Relaxed structures from a DFT study of C2H6 adsorbed on Ru(0001), with a full layer of H in fcc hollows

They can include metastable forms and reference structures, such as a clean host or a free molecule. Learned potentials proposed many of the starting structures, and made any amorphous part.

A slab (C2H22Ru64), relaxed in r2SCAN+rVV10 with the first 32 atoms held:
88
Lattice="10.788 0 0 -5.394 9.3427 0 0 0 28" pbc="T T F"
Ru 0 1.557 5
Ru 2.697 1.557 5
Ru 5.394 1.557 5
Ru 8.091 1.557 5
Ru -1.349 3.893 5
Ru 1.349 3.893 5
Ru 4.045 3.893 5
Ru 6.743 3.893 5
Ru -2.697 6.229 5
Ru 0 6.229 5
Ru 2.697 6.229 5
Ru 5.394 6.229 5
Ru -4.045 8.564 5
Ru -1.349 8.564 5
Ru 1.349 8.564 5
Ru 4.045 8.564 5
Ru 1.349 0.779 7.126
Ru 4.045 0.779 7.126
Ru 6.743 0.779 7.126
Ru 9.44 0.779 7.126
Ru 0 3.114 7.126
Ru 2.697 3.114 7.126
Ru 5.394 3.114 7.126
Ru 8.091 3.114 7.126
Ru -1.349 5.45 7.126
Ru 1.349 5.45 7.126
Ru 4.045 5.45 7.126
Ru 6.743 5.45 7.126
Ru -2.697 7.786 7.126
Ru 0 7.786 7.126
Ru 2.697 7.786 7.126
Ru 5.394 7.786 7.126
Ru 0.005 1.554 9.232
Ru 2.702 1.554 9.233
Ru 5.399 1.554 9.232
Ru 8.096 1.554 9.233
Ru -1.343 3.89 9.232
Ru 1.354 3.89 9.232
Ru 4.05 3.89 9.232
Ru 6.748 3.89 9.232
Ru -2.692 6.226 9.232
Ru 0.005 6.226 9.232
Ru 2.702 6.226 9.233
Ru 5.399 6.226 9.232
Ru -4.04 8.562 9.231
Ru -1.343 8.562 9.232
Ru 1.353 8.562 9.232
Ru 4.05 8.562 9.233
Ru 1.356 0.774 11.337
Ru 4.054 0.774 11.338
Ru 6.75 0.774 11.337
Ru 9.448 0.775 11.338
Ru 0.008 3.11 11.337
Ru 2.705 3.111 11.338
Ru 5.401 3.111 11.337
Ru 8.099 3.11 11.337
Ru -1.341 5.446 11.337
Ru 1.356 5.446 11.338
Ru 4.053 5.444 11.335
Ru 6.75 5.445 11.337
Ru -2.69 7.782 11.337
Ru 0.008 7.782 11.337
Ru 2.704 7.782 11.336
Ru 5.403 7.783 11.336
H 8.101 0.002 12.37
H -1.338 2.33 12.374
H 1.36 2.33 12.373
H 4.056 2.331 12.374
H 6.752 2.329 12.372
H -2.687 4.666 12.374
H 0.011 4.666 12.373
H 2.702 4.665 12.373
H 5.41 4.664 12.371
H -4.036 7 12.373
H -1.338 7.002 12.372
H 1.354 6.997 12.371
H 4.06 7.004 12.358
H -5.386 9.335 12.376
H -2.686 9.337 12.373
H 0.012 9.336 12.375
H 2.841 7.763 14.42
H 4.012 5.522 14.615
H 5.164 6.84 14.803
C 4.286 6.368 15.251
C 3.135 7.353 15.39
H 2.252 6.877 15.822
H 3.405 8.195 16.03
H 4.586 5.965 16.22

A slab (C2H22Ru64), relaxed in r2SCAN+rVV10 with the first 32 atoms held:
88
Lattice="10.788 0 0 -5.394 9.3427 0 0 0 28" pbc="T T F"
Ru 0 1.557 5
Ru 2.697 1.557 5
Ru 5.394 1.557 5
Ru 8.091 1.557 5
Ru -1.349 3.893 5
Ru 1.349 3.893 5
Ru 4.045 3.893 5
Ru 6.743 3.893 5
Ru -2.697 6.229 5
Ru 0 6.229 5
Ru 2.697 6.229 5
Ru 5.394 6.229 5
Ru -4.045 8.564 5
Ru -1.349 8.564 5
Ru 1.349 8.564 5
Ru 4.045 8.564 5
Ru 1.349 0.779 7.126
Ru 4.045 0.779 7.126
Ru 6.743 0.779 7.126
Ru 9.44 0.779 7.126
Ru 0 3.114 7.126
Ru 2.697 3.114 7.126
Ru 5.394 3.114 7.126
Ru 8.091 3.114 7.126
Ru -1.349 5.45 7.126
Ru 1.349 5.45 7.126
Ru 4.045 5.45 7.126
Ru 6.743 5.45 7.126
Ru -2.697 7.786 7.126
Ru 0 7.786 7.126
Ru 2.697 7.786 7.126
Ru 5.394 7.786 7.126
Ru 0.005 1.555 9.232
Ru 2.702 1.554 9.233
Ru 5.399 1.555 9.232
Ru 8.096 1.555 9.232
Ru -1.344 3.89 9.232
Ru 1.354 3.89 9.232
Ru 4.051 3.89 9.232
Ru 6.748 3.89 9.232
Ru -2.692 6.226 9.232
Ru 0.005 6.226 9.232
Ru 2.702 6.226 9.233
Ru 5.399 6.225 9.232
Ru -4.04 8.562 9.233
Ru -1.343 8.562 9.232
Ru 1.354 8.562 9.233
Ru 4.051 8.562 9.232
Ru 1.356 0.774 11.336
Ru 4.054 0.773 11.336
Ru 6.75 0.775 11.337
Ru 9.447 0.775 11.337
Ru 0.008 3.11 11.338
Ru 2.704 3.111 11.336
Ru 5.402 3.11 11.337
Ru 8.099 3.11 11.337
Ru -1.341 5.446 11.337
Ru 1.356 5.445 11.337
Ru 4.053 5.446 11.337
Ru 6.75 5.446 11.337
Ru -2.689 7.782 11.338
Ru 0.007 7.782 11.337
Ru 2.704 7.781 11.337
Ru 5.402 7.781 11.337
H -1.337 2.329 12.374
H 1.359 2.337 12.369
H 4.06 2.333 12.362
H 6.751 2.33 12.374
H -2.687 4.666 12.373
H 0.01 4.665 12.374
H 2.708 4.667 12.374
H 5.404 4.665 12.374
H -4.035 7.003 12.374
H -1.339 7.002 12.374
H 1.358 7.001 12.373
H 4.056 7.001 12.373
H -2.683 9.333 12.369
H 0.013 9.337 12.373
H 2.707 9.338 12.373
H 5.396 9.332 12.368
H 1.262 0.777 14.392
H 3.761 1.062 14.672
H 2.956 2.627 14.725
C 3.051 1.668 15.242
C 1.706 0.971 15.372
H 1.801 0.009 15.88
H 0.995 1.577 15.936
H 3.496 1.864 16.219

A slab (C2H22Ru64), relaxed in r2SCAN+rVV10 with the first 32 atoms held:
88
Lattice="10.788 0 0 -5.394 9.3427 0 0 0 28" pbc="T T F"
Ru 0 1.557 5
Ru 2.697 1.557 5
Ru 5.394 1.557 5
Ru 8.091 1.557 5
Ru -1.349 3.893 5
Ru 1.349 3.893 5
Ru 4.045 3.893 5
Ru 6.743 3.893 5
Ru -2.697 6.229 5
Ru 0 6.229 5
Ru 2.697 6.229 5
Ru 5.394 6.229 5
Ru -4.045 8.564 5
Ru -1.349 8.564 5
Ru 1.349 8.564 5
Ru 4.045 8.564 5
Ru 1.349 0.779 7.126
Ru 4.045 0.779 7.126
Ru 6.743 0.779 7.126
Ru 9.44 0.779 7.126
Ru 0 3.114 7.126
Ru 2.697 3.114 7.126
Ru 5.394 3.114 7.126
Ru 8.091 3.114 7.126
Ru -1.349 5.45 7.126
Ru 1.349 5.45 7.126
Ru 4.045 5.45 7.126
Ru 6.743 5.45 7.126
Ru -2.697 7.786 7.126
Ru 0 7.786 7.126
Ru 2.697 7.786 7.126
Ru 5.394 7.786 7.126
Ru 0.005 1.554 9.233
Ru 2.702 1.555 9.232
Ru 5.399 1.555 9.232
Ru 8.096 1.555 9.232
Ru -1.344 3.89 9.232
Ru 1.354 3.89 9.232
Ru 4.051 3.89 9.232
Ru 6.747 3.89 9.233
Ru -2.692 6.226 9.232
Ru 0.005 6.226 9.232
Ru 2.702 6.226 9.232
Ru 5.399 6.226 9.231
Ru -4.04 8.562 9.233
Ru -1.343 8.562 9.233
Ru 1.353 8.562 9.233
Ru 4.05 8.562 9.233
Ru 1.357 0.774 11.336
Ru 4.053 0.775 11.337
Ru 6.75 0.775 11.337
Ru 9.446 0.775 11.336
Ru 0.007 3.111 11.338
Ru 2.705 3.11 11.337
Ru 5.402 3.11 11.337
Ru 8.099 3.11 11.337
Ru -1.341 5.446 11.337
Ru 1.356 5.446 11.337
Ru 4.053 5.446 11.337
Ru 6.75 5.446 11.337
Ru -2.69 7.781 11.338
Ru 0.008 7.781 11.337
Ru 2.704 7.781 11.337
Ru 5.402 7.78 11.337
H -1.335 2.336 12.373
H 1.358 2.338 12.369
H 4.054 2.329 12.374
H 6.754 2.33 12.374
H -2.688 4.665 12.373
H 0.01 4.665 12.373
H 2.708 4.665 12.373
H 5.404 4.665 12.373
H -4.036 7.004 12.375
H -1.339 7.001 12.373
H 1.359 7.001 12.374
H 4.055 7.003 12.374
H -5.384 9.33 12.361
H -2.682 9.335 12.372
H 0.01 9.338 12.373
H 2.7 9.332 12.37
H 1.193 0.849 14.43
H 9.442 0.774 14.539
H 4.744 8.553 14.95
C 10.067 0.253 15.269
C 0.653 0.896 15.38
H 0.58 1.949 15.66
H 1.269 0.394 16.129
H 9.539 0.272 16.224

A slab (C2H22Ru64), relaxed in r2SCAN+rVV10 with the first 32 atoms held:
88
Lattice="10.788 0 0 -5.394 9.3427 0 0 0 28" pbc="T T F"
Ru 0 1.557 5
Ru 2.697 1.557 5
Ru 5.394 1.557 5
Ru 8.091 1.557 5
Ru -1.349 3.893 5
Ru 1.349 3.893 5
Ru 4.045 3.893 5
Ru 6.743 3.893 5
Ru -2.697 6.229 5
Ru 0 6.229 5
Ru 2.697 6.229 5
Ru 5.394 6.229 5
Ru -4.045 8.564 5
Ru -1.349 8.564 5
Ru 1.349 8.564 5
Ru 4.045 8.564 5
Ru 1.349 0.779 7.126
Ru 4.045 0.779 7.126
Ru 6.743 0.779 7.126
Ru 9.44 0.779 7.126
Ru 0 3.114 7.126
Ru 2.697 3.114 7.126
Ru 5.394 3.114 7.126
Ru 8.091 3.114 7.126
Ru -1.349 5.45 7.126
Ru 1.349 5.45 7.126
Ru 4.045 5.45 7.126
Ru 6.743 5.45 7.126
Ru -2.697 7.786 7.126
Ru 0 7.786 7.126
Ru 2.697 7.786 7.126
Ru 5.394 7.786 7.126
Ru 0.005 1.554 9.233
Ru 2.702 1.555 9.233
Ru 5.399 1.554 9.232
Ru 8.096 1.554 9.233
Ru -1.343 3.891 9.232
Ru 1.353 3.89 9.232
Ru 4.051 3.89 9.233
Ru 6.747 3.89 9.232
Ru -2.692 6.226 9.233
Ru 0.005 6.226 9.232
Ru 2.702 6.226 9.233
Ru 5.399 6.226 9.232
Ru -4.04 8.562 9.232
Ru -1.344 8.561 9.231
Ru 1.353 8.562 9.232
Ru 4.051 8.562 9.232
Ru 1.356 0.774 11.338
Ru 4.053 0.773 11.336
Ru 6.75 0.774 11.337
Ru 9.447 0.774 11.337
Ru 0.008 3.111 11.337
Ru 2.704 3.111 11.335
Ru 5.402 3.111 11.336
Ru 8.098 3.111 11.337
Ru -1.341 5.445 11.337
Ru 1.356 5.445 11.337
Ru 4.054 5.445 11.338
Ru 6.75 5.445 11.338
Ru -2.689 7.782 11.337
Ru 0.007 7.782 11.337
Ru 2.705 7.782 11.337
Ru 5.402 7.782 11.337
H -1.339 2.331 12.373
H 1.352 2.328 12.371
H 4.055 2.326 12.36
H 6.758 2.329 12.37
H -2.687 4.665 12.374
H 0.012 4.665 12.375
H 2.707 4.673 12.369
H 5.402 4.666 12.376
H -4.035 7.001 12.373
H -1.339 7.001 12.373
H 1.358 7.001 12.373
H 4.056 7.001 12.373
H -5.383 9.337 12.374
H -2.686 9.339 12.374
H 0.01 9.339 12.375
H 2.707 9.337 12.374
H 5.231 2.462 14.519
H 2.819 1.722 14.746
H 2.917 3.478 14.667
C 3.195 2.607 15.265
C 4.701 2.533 15.472
H 5.076 3.418 15.989
H 4.979 1.659 16.064
H 2.665 2.68 16.217

A slab (C2H22Ru64), relaxed in rev-vdW-DF2 with the first 32 atoms held:
88
Lattice="10.8452 0 0 -5.4226 9.3922 0 0 0 28.1484" pbc="T T F"
Ru 0 1.565 5.027
Ru 2.711 1.565 5.027
Ru 5.423 1.565 5.027
Ru 8.134 1.565 5.027
Ru -1.356 3.914 5.027
Ru 1.356 3.914 5.027
Ru 4.066 3.914 5.027
Ru 6.779 3.914 5.027
Ru -2.711 6.262 5.027
Ru 0 6.262 5.027
Ru 2.711 6.262 5.027
Ru 5.423 6.262 5.027
Ru -4.066 8.609 5.027
Ru -1.356 8.609 5.027
Ru 1.356 8.609 5.027
Ru 4.066 8.609 5.027
Ru 1.356 0.783 7.164
Ru 4.066 0.783 7.164
Ru 6.779 0.783 7.164
Ru 9.49 0.783 7.164
Ru 0 3.131 7.164
Ru 2.711 3.131 7.164
Ru 5.423 3.131 7.164
Ru 8.134 3.131 7.164
Ru -1.356 5.479 7.164
Ru 1.356 5.479 7.164
Ru 4.066 5.479 7.164
Ru 6.779 5.479 7.164
Ru -2.711 7.827 7.164
Ru 0 7.827 7.164
Ru 2.711 7.827 7.164
Ru 5.423 7.827 7.164
Ru 0.005 1.562 9.281
Ru 2.716 1.563 9.282
Ru 5.427 1.562 9.28
Ru 8.139 1.563 9.281
Ru -1.351 3.911 9.281
Ru 1.361 3.91 9.28
Ru 4.072 3.91 9.28
Ru 6.783 3.91 9.281
Ru -2.706 6.259 9.281
Ru 0.005 6.259 9.28
Ru 2.716 6.259 9.281
Ru 5.428 6.259 9.28
Ru -4.062 8.607 9.28
Ru -1.351 8.607 9.281
Ru 1.36 8.607 9.28
Ru 4.072 8.607 9.281
Ru 1.362 0.778 11.396
Ru 4.074 0.779 11.396
Ru 6.785 0.779 11.396
Ru 9.497 0.779 11.396
Ru 0.007 3.127 11.396
Ru 2.718 3.127 11.396
Ru 5.429 3.127 11.396
Ru 8.141 3.127 11.396
Ru -1.349 5.475 11.396
Ru 1.363 5.475 11.396
Ru 4.074 5.474 11.393
Ru 6.785 5.475 11.396
Ru -2.705 7.823 11.396
Ru 0.007 7.823 11.396
Ru 2.718 7.823 11.394
Ru 5.43 7.824 11.395
H 8.143 -0.001 12.439
H -1.346 2.342 12.441
H 1.366 2.343 12.44
H 4.076 2.344 12.441
H 6.787 2.343 12.44
H -2.703 4.691 12.441
H 0.01 4.691 12.441
H 2.717 4.692 12.441
H 5.435 4.69 12.439
H -4.059 7.038 12.441
H -1.346 7.04 12.44
H 1.361 7.035 12.438
H 4.079 7.041 12.428
H -5.415 9.385 12.442
H -2.702 9.387 12.441
H 0.011 9.386 12.442
H 2.765 7.751 14.548
H 4.045 5.552 14.736
H 5.128 6.932 15
C 4.253 6.401 15.406
C 3.044 7.326 15.525
H 2.164 6.79 15.911
H 3.247 8.168 16.202
H 4.539 5.987 16.384

A slab (C2H22Ru64), relaxed in vdW-DF2 with the first 32 atoms held:
88
Lattice="11.1785 0 0 -5.5893 9.6809 0 0 0 29.0136" pbc="T T F"
Ru 0 1.613 5.181
Ru 2.795 1.613 5.181
Ru 5.589 1.613 5.181
Ru 8.384 1.613 5.181
Ru -1.398 4.034 5.181
Ru 1.398 4.034 5.181
Ru 4.191 4.034 5.181
Ru 6.987 4.034 5.181
Ru -2.795 6.455 5.181
Ru 0 6.455 5.181
Ru 2.795 6.455 5.181
Ru 5.589 6.455 5.181
Ru -4.191 8.874 5.181
Ru -1.398 8.874 5.181
Ru 1.398 8.874 5.181
Ru 4.191 8.874 5.181
Ru 1.398 0.807 7.384
Ru 4.191 0.807 7.384
Ru 6.987 0.807 7.384
Ru 9.782 0.807 7.384
Ru 0 3.227 7.384
Ru 2.795 3.227 7.384
Ru 5.589 3.227 7.384
Ru 8.384 3.227 7.384
Ru -1.398 5.647 7.384
Ru 1.398 5.647 7.384
Ru 4.191 5.647 7.384
Ru 6.987 5.647 7.384
Ru -2.795 8.068 7.384
Ru 0 8.068 7.384
Ru 2.795 8.068 7.384
Ru 5.589 8.068 7.384
Ru 0.006 1.61 9.566
Ru 2.8 1.61 9.567
Ru 5.595 1.61 9.566
Ru 8.39 1.61 9.567
Ru -1.392 4.031 9.566
Ru 1.403 4.03 9.566
Ru 4.197 4.03 9.565
Ru 6.992 4.031 9.566
Ru -2.789 6.451 9.566
Ru 0.005 6.451 9.566
Ru 2.8 6.451 9.566
Ru 5.595 6.451 9.566
Ru -4.186 8.871 9.565
Ru -1.392 8.871 9.566
Ru 1.402 8.871 9.565
Ru 4.197 8.871 9.566
Ru 1.403 0.802 11.747
Ru 4.199 0.803 11.747
Ru 6.993 0.803 11.747
Ru 9.788 0.803 11.747
Ru 0.006 3.224 11.746
Ru 2.801 3.224 11.747
Ru 5.595 3.224 11.747
Ru 8.39 3.224 11.747
Ru -1.391 5.644 11.747
Ru 1.403 5.643 11.747
Ru 4.198 5.642 11.743
Ru 6.993 5.644 11.747
Ru -2.789 8.064 11.747
Ru 0.007 8.064 11.747
Ru 2.8 8.065 11.744
Ru 5.597 8.065 11.746
H 8.39 -0.001 12.768
H -1.391 2.416 12.769
H 1.404 2.417 12.768
H 4.198 2.418 12.77
H 6.992 2.416 12.768
H -2.789 4.838 12.769
H 0.007 4.838 12.769
H 2.797 4.838 12.768
H 5.598 4.836 12.768
H -4.188 7.256 12.77
H -1.391 7.258 12.768
H 1.401 7.253 12.766
H 4.201 7.261 12.756
H -5.584 9.676 12.771
H -2.788 9.678 12.769
H 0.007 9.676 12.77
H 2.748 7.903 15.022
H 3.933 5.643 15.15
H 5.054 6.96 15.498
C 4.156 6.449 15.855
C 2.971 7.424 15.98
H 2.066 6.908 16.308
H 3.185 8.216 16.701
H 4.392 5.99 16.818
